Relaxed structures from a DFT study of an N vacancy near the interface of Si3N4 on the polar faces of GaN

They can include metastable forms and reference structures, such as a clean host or a free molecule. Learned potentials proposed many of the starting structures, and made any amorphous part.

A periodic cell (Ga75H21N145Si50, charge -4, net moment 1 μB), relaxed in r2SCAN:
291
Lattice="11.4786 0 0 -0.4415 11.4701 0 -0.2932 -0.2245 23.9293" pbc="T T T"
H 7.221 10.2 0.046
N 10.146 1.222 0.437
N 0.023 6.636 0.529
N 9.167 4.412 0.679
N 4.285 11.117 0.748
N 1.664 0.442 0.807
N 6.973 1.968 0.77
N 3.82 2.729 0.826
N 0.753 3.572 0.833
N 6.116 4.992 0.772
N 2.115 8.86 0.772
N 10.502 9.637 0.776
N 3.064 5.795 0.858
N 5.236 8.091 0.886
N 8.259 7.379 0.951
N 7.382 10.375 1.027
Ga 8.717 2.493 1.272
Ga 9.196 10.968 1.347
Ga 3.344 0.914 1.45
Ga 0.378 1.679 1.369
Ga 5.681 3.174 1.421
Ga 10.935 4.881 1.43
Ga 1.772 7.037 1.371
Ga 10.107 7.843 1.363
Ga 3.864 9.357 1.422
Ga 0.805 10.194 1.371
Ga 6.519 0.276 1.45
Ga 2.577 4.111 1.479
Ga 7.836 5.57 1.474
Ga 4.74 6.296 1.478
Ga 6.93 8.605 1.659
N 0.33 1.757 3.337
N 8.773 2.511 3.274
N 10.956 4.839 3.343
N 1.679 7.102 3.341
N 10.079 7.852 3.316
N 3.795 9.462 3.29
N 0.756 10.151 3.336
N 9.169 10.935 3.318
N 6.513 0.206 3.393
N 3.436 0.998 3.386
N 5.642 3.279 3.366
N 2.563 4.044 3.414
N 7.867 5.554 3.383
N 4.812 6.392 3.444
N 6.909 8.6 3.552
Ga 1.656 0.465 3.988
Ga 10.063 1.235 4.004
Ga 6.996 1.999 3.982
Ga 3.888 2.766 4.037
Ga 0.799 3.525 4.013
Ga 9.202 4.269 4
Ga 6.09 5.058 4.046
Ga 3.038 5.851 4.036
Ga -0.061 6.61 4.024
Ga 2.074 8.895 3.991
Ga 10.492 9.653 3.99
Ga 4.304 11.194 4.023
Ga 8.32 7.342 4.052
Ga 7.406 10.407 4.07
Ga 5.046 8.235 4.27
N 7.019 1.946 5.943
N 9.256 4.241 5.948
N 2.071 8.9 5.937
N 10.516 9.648 5.946
N 1.677 0.472 5.954
N 10.083 1.194 5.965
N 3.907 2.763 5.981
N 0.849 3.525 5.964
N 6.181 4.954 5.966
N 3.145 5.87 5.987
N -0.014 6.572 5.968
N 8.434 7.289 5.968
N 7.395 10.296 6.01
N 4.32 11.224 5.965
Ga 3.956 9.323 6.358
Ga 6.552 0.16 6.597
Ga 3.434 0.986 6.615
Ga 0.373 1.743 6.62
Ga 8.767 2.469 6.597
Ga 5.689 3.213 6.603
Ga 2.629 4.082 6.608
Ga 11.01 4.788 6.599
Ga 7.929 5.522 6.57
Ga 5.04 6.435 6.632
Ga 1.77 7.1 6.584
Ga 10.145 7.867 6.606
Ga 6.896 8.376 6.632
Ga 0.797 10.167 6.615
Ga 9.166 10.868 6.617
N 3.938 9.333 8.417
N 7.911 5.561 8.515
N 1.74 7.089 8.535
N 6.562 0.192 8.564
N 3.456 0.968 8.571
N 0.396 1.735 8.597
N 8.765 2.493 8.558
N 5.684 3.233 8.558
N 2.595 4.019 8.569
N 11.011 4.793 8.561
N 4.803 6.28 8.598
N 10.137 7.899 8.563
N 7.041 8.628 8.595
N 0.836 10.15 8.587
N 9.231 10.909 8.584
Ga 9.223 4.294 9.139
Ga -0.024 6.605 9.141
Ga 8.366 7.349 9.141
Ga 5.258 8.087 9.13
Ga 4.333 11.115 9.118
Ga 10.098 1.226 9.197
Ga 6.996 1.969 9.208
Ga 3.916 2.749 9.224
Ga 0.854 3.514 9.241
Ga 6.15 5.023 9.156
Ga 3.038 5.8 9.194
Ga 2.186 8.865 9.164
Ga 7.46 10.399 9.194
Ga 1.716 0.447 9.265
Ga 10.566 9.676 9.279
N 10.075 1.248 11.146
N 9.212 4.34 11.075
N 6.162 5.035 11.089
N 3.017 5.807 11.148
N -0.039 6.638 11.071
N 8.371 7.381 11.066
N 5.259 8.087 11.083
N 4.289 11.103 11.072
N 1.716 0.432 11.239
N 6.993 1.968 11.185
N 3.916 2.766 11.173
N 0.846 3.53 11.249
N 2.174 8.843 11.156
N 7.445 10.415 11.171
N 10.573 9.742 11.323
Ga 6.472 0.157 11.739
Ga 8.775 2.56 11.709
Ga 10.981 4.868 11.65
Ga 7.879 5.628 11.719
Ga 4.811 6.291 11.685
Ga 10.115 7.904 11.739
Ga 7.019 8.609 11.697
Ga 3.949 9.316 11.744
Ga 3.491 0.968 11.846
Ga 0.367 1.712 11.844
Ga 5.685 3.277 11.796
Ga 1.703 7.061 11.805
Ga 2.629 4.053 11.923
Ga 9.145 11 11.867
Ga 0.945 10.114 11.977
H 3.724 1.043 13.426
H 0.238 1.529 13.389
N 8.972 2.936 13.571
N 10.81 5.199 13.596
N 8.097 5.776 13.648
N 4.928 6.244 13.594
N 10.015 7.818 13.647
N 7.013 8.309 13.609
N 5.666 11.3 13.57
N 5.662 3.489 13.712
N 1.422 7.133 13.744
N 2.964 4.3 13.802
N 4.063 8.763 13.767
N 9.039 -0.027 13.95
H 6.619 3.685 13.997
H 0.005 4.533 14.003
N 1.567 9.806 13.972
Si 9.164 4.563 14.083
H 4.242 9.72 14.109
Si 8.414 7.417 14.151
Si 5.492 7.696 14.192
Si 4.59 4.735 14.296
Si -0.196 6.835 14.265
H 0.458 2.641 14.442
Si 2.406 8.346 14.479
H 9.345 10.949 14.479
Si 5.509 1.172 14.598
Si 6.974 11.115 14.632
Si 8.812 1.682 14.714
N 0.571 3.374 15.152
N 7.243 1.307 15.268
Si 2.207 3.874 15.252
Si 0.901 10.575 15.264
N 1.516 0.778 15.532
N 10.677 10.611 15.698
N 3.364 2.683 15.847
N 9.223 4.32 15.754
N 10.094 1.815 15.918
N 5.705 7.635 15.913
N 8.484 7.84 15.871
N 4.605 0.29 16.004
N -0.369 6.776 16.024
N 6.605 10.14 15.975
N 4.702 4.823 16.059
Si 10.629 3.435 16.162
N 2.823 8.031 16.177
Si -0.107 0.78 16.283
Si 3.027 1.123 16.307
H 9.087 5.117 16.36
N 1.961 5.223 16.404
Si 7.052 8.558 16.461
Si 4.561 3.31 16.918
Si 9.823 7.569 16.903
Si 4.388 7.882 16.914
N 1.307 10.007 16.918
H 6.405 1.979 17.005
Si 5.261 10.786 16.968
Si 3.464 5.355 17.191
Si 0.513 5.726 17.153
Si -0.345 10.178 17.315
N 11.078 4.187 17.61
Si 2.53 9.133 17.614
N 4.279 9.487 17.619
N 5.71 2.322 17.679
H 6.822 6.032 17.838
N 2.574 1.333 17.945
N -0.144 0.295 18.011
N 10.32 8.896 17.956
N 9.406 6.42 18.096
N 4.07 6.654 18.105
N 6.866 0.087 18.191
N 3.533 3.964 18.174
N 7.11 8.731 18.177
H 2.012 0.607 18.36
H 8.76 2.117 18.592
N 0.612 6.72 18.594
Si 7.934 5.978 18.799
Si 2.68 2.722 18.92
Si 7.382 10.332 18.892
Si 10.062 3.868 19.043
Si 5.923 1.262 19.129
N 9.636 2.186 19.104
N 8.355 4.409 19.333
N 2.1 8.825 19.347
Si 10.365 0.672 19.42
Si 10.573 6.494 19.381
N 8.985 10.652 19.513
Si 6.504 8.102 19.736
Si 10.116 9.28 19.655
Si 4.281 6.253 19.824
N 4.973 -0.068 19.937
N 1.3 3.02 19.947
Si 1.609 7.245 19.948
N 3.806 2.298 20.118
N 10.925 4.954 20.073
N 5.432 4.887 20.157
N 6.397 2.465 20.349
N 2.57 5.836 20.274
N 7.502 6.836 20.256
N 9.899 7.755 20.324
N 4.897 7.896 20.285
N 6.637 9.734 20.324
Si 7.115 4.027 20.438
N 2.139 0.307 20.505
Si 1.121 4.633 20.616
N -0.026 9.875 20.611
Si 1.72 10.052 20.586
Si 3.772 0.738 20.782
Si 4.896 3.357 20.751
Si 4.78 9.732 20.799
Si 1.126 1.593 21.042
N 10.989 0.932 21.113
H -0.384 10.698 21.116
Si 8.695 7.354 21.483
H 0.177 8.216 21.519
N 0.708 7.346 21.552
N 3.14 9.876 21.665
Si 7.253 10.092 21.927
N 8.359 0.276 22.141
N 7.355 4.292 22.171
N 0.766 4.818 22.317
N 8.195 8.735 22.312
N 4.513 3.637 22.403
N 9.542 6.012 22.355
N 5.522 10.151 22.393
H 7.573 0.807 22.54
N 4.075 0.948 22.451
Si 9.813 1.237 22.521
N 1.671 2.303 22.519
N 10.114 3.024 22.511
H 5.496 6.11 22.549
Si -0.166 6.229 22.662
Si 8.96 4.383 22.846
Si 3.42 2.41 23.043
Si 0.37 3.341 23.048
Si 5.778 4.72 22.961
Si 4.048 10.843 22.952
H 1.84 8.609 23.68
H 10.124 9.402 23.685
H 5.029 7.887 23.799
H 7.885 7.339 23.876

A periodic cell (Ga75H21N145Si50, charge -4, net moment 1 μB), relaxed in r2SCAN:
291
Lattice="11.4786 0 0 -0.4415 11.4701 0 -0.2932 -0.2245 23.9293" pbc="T T T"
H 7.363 10.311 0.135
N -0.014 6.598 0.549
N 9.129 4.378 0.726
N 6.09 4.938 0.73
N 9.98 1.23 0.841
N 3.787 2.685 0.815
N 0.728 3.503 0.824
N 2.973 5.747 0.821
N 4.255 11.053 0.807
N 6.921 1.946 0.851
N 5.206 8.045 0.901
N 2.125 8.848 0.883
N 10.476 9.634 0.892
N 1.635 0.418 0.958
N 8.235 7.358 0.965
N 7.366 10.351 1.141
Ga 4.687 6.208 1.334
Ga 0.317 1.65 1.424
Ga 8.645 2.494 1.371
Ga 5.621 3.149 1.41
Ga 2.514 4.048 1.429
Ga 10.915 4.818 1.406
Ga 7.799 5.553 1.45
Ga 1.728 7.011 1.368
Ga 10.076 7.818 1.366
Ga 6.486 0.248 1.483
Ga 3.337 0.883 1.48
Ga 0.791 10.165 1.454
Ga 9.163 10.944 1.525
Ga 3.887 9.301 1.559
Ga 6.901 8.571 1.658
N 10.93 4.825 3.345
N 4.746 6.196 3.261
N 6.501 0.186 3.444
N 3.45 0.927 3.432
N 0.313 1.728 3.412
N 8.725 2.526 3.388
N 5.603 3.229 3.372
N 2.512 3.963 3.383
N 7.83 5.561 3.385
N 1.65 7.087 3.359
N 10.044 7.84 3.351
N 0.794 10.098 3.435
N 3.915 9.313 3.484
N 9.173 10.902 3.462
N 6.876 8.58 3.571
Ga 2.968 5.766 3.942
Ga 1.653 0.444 4.014
Ga 10.039 1.246 4.048
Ga 6.957 1.991 4.006
Ga 3.855 2.725 4.033
Ga 0.757 3.502 4.015
Ga 9.165 4.295 4.012
Ga 6.06 5 3.989
Ga -0.097 6.601 4.024
Ga 10.511 9.623 4.049
Ga 8.274 7.35 4.072
Ga 2.128 8.846 4.078
Ga 7.389 10.401 4.092
Ga 4.32 11.136 4.092
Ga 5.117 7.873 4.23
N 6.098 5.029 5.934
N 2.933 5.787 5.909
N 1.671 0.477 5.992
N 10.078 1.275 6.01
N 6.983 2.042 5.97
N 3.865 2.778 5.983
N 0.772 3.537 5.972
N 9.19 4.345 5.964
N -0.109 6.637 5.978
N 8.214 7.45 6.014
N 2.257 8.903 6.023
N 10.554 9.666 6
N 7.478 10.521 6.017
N 4.335 11.263 6.019
Ga 4.752 6.419 6.334
Ga 6.553 0.277 6.63
Ga 3.424 1.006 6.636
Ga 0.365 1.761 6.639
Ga 8.74 2.551 6.6
Ga 5.635 3.284 6.599
Ga 2.542 4.048 6.601
Ga 10.961 4.836 6.602
Ga 7.832 5.625 6.561
Ga 1.71 7.127 6.583
Ga 10.027 7.918 6.627
Ga 0.867 10.152 6.644
Ga 9.235 10.953 6.64
Ga 6.765 8.817 6.665
Ga 4.167 9.422 6.671
N 4.782 6.403 8.394
N 5.651 3.303 8.546
N 7.878 5.624 8.495
N 1.707 7.134 8.528
N 6.542 0.256 8.589
N 3.437 1.02 8.589
N 0.388 1.776 8.611
N 8.746 2.548 8.556
N 2.572 4.069 8.555
N 10.985 4.833 8.556
N 10.106 7.942 8.575
N 7.021 8.691 8.608
N 3.883 9.428 8.612
N 0.817 10.184 8.611
N 9.223 10.958 8.6
Ga 9.188 4.354 9.127
Ga 6.097 5.12 9.084
Ga 3.039 5.865 9.137
Ga -0.052 6.643 9.141
Ga 8.333 7.403 9.14
Ga 5.237 8.149 9.142
Ga 10.082 1.28 9.203
Ga 6.973 2.042 9.207
Ga 3.889 2.804 9.224
Ga 0.836 3.563 9.246
Ga 2.141 8.899 9.223
Ga 7.447 10.466 9.222
Ga 4.315 11.207 9.208
Ga 1.703 0.482 9.286
Ga 10.547 9.719 9.297
N 6.135 5.097 11.021
N 10.061 1.288 11.138
N 9.193 4.387 11.051
N 3.025 5.849 11.095
N -0.049 6.671 11.062
N 8.362 7.421 11.059
N 5.257 8.123 11.079
N 4.279 11.165 11.133
N 1.705 0.461 11.25
N 6.977 2.014 11.166
N 3.9 2.805 11.159
N 0.836 3.57 11.239
N 2.162 8.865 11.18
N 7.436 10.457 11.174
N 10.563 9.775 11.33
Ga 10.962 4.902 11.648
Ga 8.758 2.606 11.686
Ga 7.856 5.668 11.709
Ga 4.803 6.336 11.685
Ga 10.107 7.931 11.748
Ga 7.016 8.646 11.708
Ga 6.473 0.208 11.767
Ga 0.353 1.75 11.842
Ga 5.672 3.332 11.764
Ga 1.697 7.08 11.801
Ga 3.945 9.354 11.762
Ga 3.473 1.023 11.883
Ga 2.628 4.101 11.913
Ga 9.135 11.04 11.883
Ga 0.946 10.135 12
H 3.667 1.095 13.446
H 0.212 1.55 13.375
N 8.947 2.963 13.531
N 10.811 5.204 13.581
N 8.099 5.793 13.632
N 4.945 6.282 13.573
N 10.029 7.821 13.645
N 7.036 8.336 13.605
N 5.69 11.292 13.578
N 5.686 3.538 13.658
N 1.435 7.12 13.73
N 2.99 4.338 13.775
N 4.089 8.779 13.756
N 9.063 -0.033 13.895
H 6.646 3.713 13.944
N 1.619 9.791 13.912
H 0.007 4.534 13.99
Si 9.163 4.575 14.075
H 4.245 9.732 14.121
Si 8.427 7.43 14.159
Si 5.516 7.724 14.195
Si 4.621 4.766 14.268
Si -0.183 6.832 14.267
H 0.512 2.67 14.409
H 9.387 10.957 14.429
Si 2.434 8.326 14.465
Si 5.56 1.159 14.625
Si 7.01 11.098 14.629
Si 8.836 1.693 14.661
N 0.618 3.4 15.119
N 7.291 1.298 15.25
Si 2.252 3.896 15.238
Si 0.955 10.56 15.203
N 1.571 0.766 15.435
N 10.723 10.577 15.548
N 9.249 4.309 15.738
N 10.158 1.821 15.779
N 3.421 2.696 15.799
N 5.724 7.65 15.905
N 8.497 7.825 15.874
N 4.641 0.297 15.984
N 4.753 4.841 16.015
N -0.343 6.764 16.013
N 6.642 10.143 15.979
Si -0.075 0.753 16.143
Si 10.671 3.429 16.135
N 2.843 8.014 16.155
Si 3.053 1.136 16.256
H 9.114 5.095 16.36
N 2.014 5.223 16.407
Si 7.073 8.559 16.483
Si 4.647 3.315 16.862
Si 9.845 7.55 16.905
Si 4.404 7.888 16.912
N 1.31 9.981 16.85
H 6.507 1.981 17.025
Si 5.286 10.789 16.982
Si 3.528 5.352 17.177
Si 0.555 5.719 17.152
Si -0.361 10.162 17.204
N 5.782 2.337 17.649
N -0.353 4.191 17.575
Si 2.527 9.133 17.597
N 4.271 9.496 17.589
N -0.155 0.282 17.812
H 6.857 6.005 17.824
N 2.566 1.353 17.875
N 10.331 8.894 17.911
N 3.649 3.957 18.138
N 9.435 6.401 18.094
N 4.117 6.65 18.097
N 6.825 0.079 18.208
N 7.098 8.734 18.189
H 1.985 0.645 18.297
H 8.659 2.186 18.381
N 0.635 6.718 18.589
N 9.582 2.203 18.8
Si 7.958 5.964 18.8
Si 2.827 2.704 18.876
Si 7.382 10.349 18.927
Si 10.077 3.848 18.991
Si 10.384 0.744 19.208
Si 5.857 1.274 19.159
N 2.114 8.825 19.332
N 8.399 4.417 19.355
Si 10.601 6.471 19.393
N 9.003 10.687 19.416
Si 10.122 9.309 19.627
Si 6.535 8.093 19.748
Si 4.313 6.235 19.827
N 4.077 2.13 19.928
Si 1.629 7.25 19.943
N 1.59 3.093 19.971
N 10.987 4.904 20.041
N 4.59 11.271 19.999
N 5.461 4.854 20.172
N 7.519 6.812 20.248
N 2.609 5.863 20.28
N 9.907 7.763 20.312
N 4.923 7.869 20.288
N 2.233 0.296 20.45
N 6.495 2.432 20.37
N 6.693 9.697 20.376
Si 7.178 3.995 20.454
N 11.134 1.1 20.629
Si 1.208 4.634 20.625
N -0.033 9.923 20.576
Si 1.709 10.055 20.573
Si 4.97 3.298 20.735
Si 3.843 0.645 20.79
Si 4.776 9.65 20.841
Si 1.18 1.602 20.898
H -0.369 10.847 20.932
Si 8.713 7.301 21.487
H 0.152 8.173 21.527
N 0.699 7.312 21.552
N 3.099 9.802 21.702
Si 7.23 9.976 22.021
N 7.364 4.266 22.189
N 0.781 4.751 22.321
N 9.556 5.947 22.345
N 8.332 0.079 22.403
N 4.49 3.56 22.364
N 8.153 8.599 22.396
H 7.551 0.726 22.542
N 4.094 0.883 22.471
N 1.663 2.223 22.48
H 5.447 6.057 22.543
N 5.48 10.004 22.458
N 10.107 2.945 22.603
Si -0.169 6.155 22.643
Si 9.963 0.791 22.877
Si 8.989 4.278 22.859
Si 5.771 4.663 22.911
Si 3.375 2.338 23.019
Si 0.312 3.232 23.002
Si 4.015 10.749 22.979
H 4.991 7.959 23.821
H 1.904 8.657 23.791
H 10.124 9.508 23.802
H 7.882 7.368 23.887

A periodic cell (Ga75H21N145Si50, charge -3), relaxed in r2SCAN:
291
Lattice="11.4786 0 0 -0.4415 11.4701 0 -0.2932 -0.2245 23.9293" pbc="T T T"
H 7.254 10.17 0.052
N 10.152 1.194 0.447
N 0.015 6.608 0.543
N 9.172 4.379 0.678
N 6.14 4.933 0.726
N 1.678 0.4 0.827
N 6.996 1.922 0.764
N 3.833 2.683 0.823
N 0.744 3.532 0.827
N 3.011 5.745 0.776
N 10.539 9.608 0.796
N 4.295 11.048 0.792
N 8.276 7.35 0.946
N 5.252 8.039 0.878
N 2.177 8.837 0.851
N 7.407 10.34 1.035
Ga 8.728 2.474 1.26
Ga 4.72 6.205 1.336
Ga 9.22 10.934 1.337
Ga 6.532 0.236 1.447
Ga 0.397 1.645 1.366
Ga 5.694 3.13 1.392
Ga 2.572 4.064 1.442
Ga 10.941 4.853 1.419
Ga 1.775 7.008 1.363
Ga 10.11 7.82 1.372
Ga 0.846 10.155 1.413
Ga 3.365 0.87 1.456
Ga 7.833 5.546 1.455
Ga 3.933 9.29 1.548
Ga 6.943 8.565 1.649
N 4.775 6.188 3.248
N 0.346 1.719 3.329
N 8.792 2.501 3.259
N 5.652 3.212 3.335
N 10.959 4.83 3.33
N 1.68 7.081 3.335
N 10.074 7.842 3.327
N 9.21 10.919 3.301
N 6.537 0.181 3.387
N 3.471 0.919 3.39
N 2.547 3.963 3.368
N 7.866 5.548 3.368
N 0.826 10.1 3.376
N 6.915 8.578 3.542
N 3.95 9.307 3.462
Ga 1.682 0.437 4.002
Ga 10.079 1.227 3.999
Ga 7.01 1.978 3.967
Ga 3.894 2.715 4.015
Ga 0.788 3.496 3.994
Ga 9.199 4.273 3.987
Ga 6.087 4.99 3.982
Ga 2.999 5.768 3.954
Ga -0.065 6.607 4.025
Ga 10.532 9.639 3.995
Ga 7.436 10.405 4.039
Ga 8.303 7.343 4.069
Ga 2.158 8.845 4.059
Ga 4.353 11.132 4.068
Ga 5.15 7.869 4.244
N 10.096 1.269 5.946
N 7.017 2.04 5.916
N 3.89 2.777 5.949
N 0.791 3.532 5.934
N 9.209 4.328 5.926
N 6.118 5.019 5.914
N 2.95 5.785 5.902
N 10.562 9.671 5.941
N 1.687 0.477 5.955
N -0.09 6.636 5.962
N 8.233 7.441 5.995
N 2.27 8.901 5.991
N 7.506 10.522 5.959
N 4.357 11.272 5.982
Ga 4.771 6.403 6.348
Ga 6.577 0.278 6.608
Ga 3.444 1.009 6.628
Ga 0.377 1.76 6.619
Ga 8.762 2.54 6.591
Ga 5.66 3.272 6.592
Ga 2.563 4.038 6.599
Ga 10.978 4.829 6.591
Ga 7.853 5.614 6.554
Ga 1.728 7.129 6.587
Ga 10.043 7.923 6.612
Ga 6.776 8.824 6.646
Ga 0.878 10.148 6.622
Ga 9.251 10.952 6.622
Ga 4.175 9.438 6.665
N 4.787 6.402 8.382
N 8.751 2.543 8.537
N 5.661 3.296 8.528
N 2.579 4.06 8.541
N 10.988 4.832 8.538
N 7.887 5.619 8.481
N 1.713 7.132 8.523
N 6.552 0.261 8.558
N 3.439 1.021 8.561
N 0.382 1.782 8.569
N 10.109 7.945 8.553
N 7.02 8.693 8.586
N 3.883 9.428 8.591
N 0.82 10.173 8.569
N 9.227 10.958 8.573
Ga 9.194 4.346 9.126
Ga 6.098 5.114 9.083
Ga 3.041 5.853 9.144
Ga -0.05 6.643 9.135
Ga 8.334 7.407 9.128
Ga 5.233 8.153 9.146
Ga 10.091 1.28 9.197
Ga 6.975 2.041 9.218
Ga 0.842 3.556 9.24
Ga 2.142 8.904 9.223
Ga 7.446 10.47 9.212
Ga 4.312 11.216 9.219
Ga 1.702 0.481 9.267
Ga 3.898 2.789 9.26
Ga 10.556 9.723 9.286
N 6.132 5.116 11.011
N 10.045 1.291 11.128
N 9.188 4.377 11.053
N 3.012 5.846 11.098
N -0.059 6.668 11.057
N 8.353 7.428 11.051
N 5.243 8.122 11.084
N 4.281 11.16 11.118
N 1.635 0.448 11.179
N 6.968 2.019 11.183
N 3.908 2.813 11.173
N 0.826 3.565 11.23
N 2.145 8.87 11.187
N 7.436 10.459 11.165
N 10.549 9.762 11.315
Ga 10.963 4.895 11.637
Ga 8.746 2.595 11.703
Ga 7.85 5.671 11.679
Ga 4.789 6.336 11.693
Ga 10.098 7.931 11.74
Ga 7 8.652 11.7
Ga 3.933 9.383 11.75
Ga 6.442 0.201 11.754
Ga 0.357 1.732 11.832
Ga 5.651 3.347 11.799
Ga 1.692 7.079 11.799
Ga 9.139 11.037 11.848
Ga 2.636 4.07 11.91
Ga 0.937 10.168 11.984
Ga 3.383 0.989 12.183
H 0.167 1.533 13.37
N 8.982 2.937 13.561
N 10.799 5.205 13.58
N 8.09 5.788 13.616
N 4.851 6.346 13.597
N 10.007 7.825 13.648
N 7.014 8.351 13.618
N 5.721 11.185 13.574
N 5.769 3.748 13.651
N 1.418 7.114 13.736
H 6.648 4.241 13.792
N 2.967 4.329 13.795
N 4.03 8.825 13.777
N 9.082 -0.042 13.924
H 4.663 1.861 13.965
H -0.005 4.534 13.981
N 1.493 9.772 13.988
Si 9.155 4.568 14.065
Si 8.405 7.424 14.146
H 4.17 9.787 14.114
Si 5.464 7.769 14.193
Si 4.586 4.806 14.279
Si -0.201 6.834 14.258
H 0.456 2.632 14.425
Si 2.383 8.342 14.475
H 9.406 10.96 14.454
Si 5.574 0.982 14.634
Si 7.044 11.024 14.616
Si 8.807 1.676 14.691
N 0.569 3.368 15.133
N 7.249 1.249 15.242
Si 2.21 3.869 15.232
Si 0.872 10.566 15.279
N 1.495 0.768 15.55
N 9.223 4.33 15.735
N 10.652 10.607 15.727
N 3.362 2.675 15.841
N 10.076 1.809 15.917
N 5.693 7.641 15.913
N 8.479 7.809 15.876
N 4.625 0.255 15.996
N -0.37 6.766 16.023
N 6.649 10.118 16.004
Si 10.622 3.43 16.138
N 4.683 4.833 16.061
N 2.809 8.023 16.18
Si -0.125 0.776 16.302
Si 3.024 1.113 16.286
H 9.088 5.12 16.348
N 1.952 5.203 16.41
Si 7.054 8.525 16.479
Si 4.561 3.307 16.902
Si 9.823 7.552 16.903
Si 4.374 7.865 16.915
N 1.292 9.998 16.936
H 6.404 1.962 17.006
Si 5.275 10.75 16.979
Si 0.506 5.708 17.148
Si 3.45 5.337 17.198
Si -0.357 10.169 17.334
N 11.066 4.163 17.602
Si 2.519 9.118 17.614
N 4.274 9.47 17.63
N 5.699 2.297 17.671
H 6.809 6.019 17.842
N 2.602 1.294 17.94
N -0.154 0.285 18.039
N 10.313 8.877 17.968
N 9.402 6.403 18.097
N 4.055 6.639 18.114
N 6.862 0.059 18.205
N 3.534 3.94 18.181
N 7.107 8.698 18.195
H 2.036 0.564 18.343
H 8.759 2.084 18.606
N 0.605 6.694 18.601
Si 7.929 5.956 18.793
Si 2.686 2.685 18.914
Si 7.378 10.301 18.907
Si 10.055 3.839 19.03
Si 5.91 1.232 19.125
N 9.624 2.16 19.138
N 8.348 4.382 19.312
Si 10.351 0.644 19.44
Si 10.566 6.464 19.379
N 2.098 8.797 19.359
N 8.978 10.621 19.538
Si 6.499 8.067 19.748
Si 10.112 9.248 19.666
Si 4.271 6.224 19.824
N 4.971 -0.11 19.956
N 1.301 2.981 19.951
Si 1.603 7.215 19.951
N 3.8 2.255 20.129
N 10.916 4.921 20.071
N 5.43 4.856 20.164
N 6.392 2.431 20.341
N 2.561 5.803 20.28
N 7.5 6.801 20.265
N 9.899 7.721 20.335
N 4.893 7.862 20.3
N 6.632 9.7 20.34
Si 7.114 3.99 20.415
N 2.137 0.268 20.52
Si 1.115 4.6 20.606
N -0.033 9.84 20.633
Si 1.714 10.013 20.6
Si 4.893 3.322 20.74
Si 3.771 0.695 20.797
Si 4.775 9.692 20.811
Si 1.128 1.558 21.047
N 10.984 0.896 21.146
H -0.388 10.663 21.136
Si 8.692 7.32 21.485
H 0.172 8.187 21.535
N 0.704 7.317 21.572
N 3.133 9.827 21.691
Si 7.25 10.048 21.937
N 8.357 0.236 22.167
N 7.37 4.244 22.151
N 0.755 4.782 22.314
N 8.196 8.695 22.332
N 4.52 3.589 22.398
N 9.542 5.978 22.365
N 5.521 10.102 22.417
N 4.072 0.891 22.475
Si 9.798 1.214 22.517
N 1.671 2.264 22.529
N 10.111 2.988 22.52
H 5.508 6.069 22.538
H 7.571 0.761 22.572
Si -0.168 6.195 22.66
Si 8.964 4.35 22.836
Si 5.798 4.671 22.919
Si 3.426 2.365 23.038
Si 0.37 3.308 23.041
Si 4.042 10.781 22.976
H 10.187 9.369 23.705
H 5.024 7.931 23.795
H 1.964 8.63 23.76
H 7.911 7.326 23.872
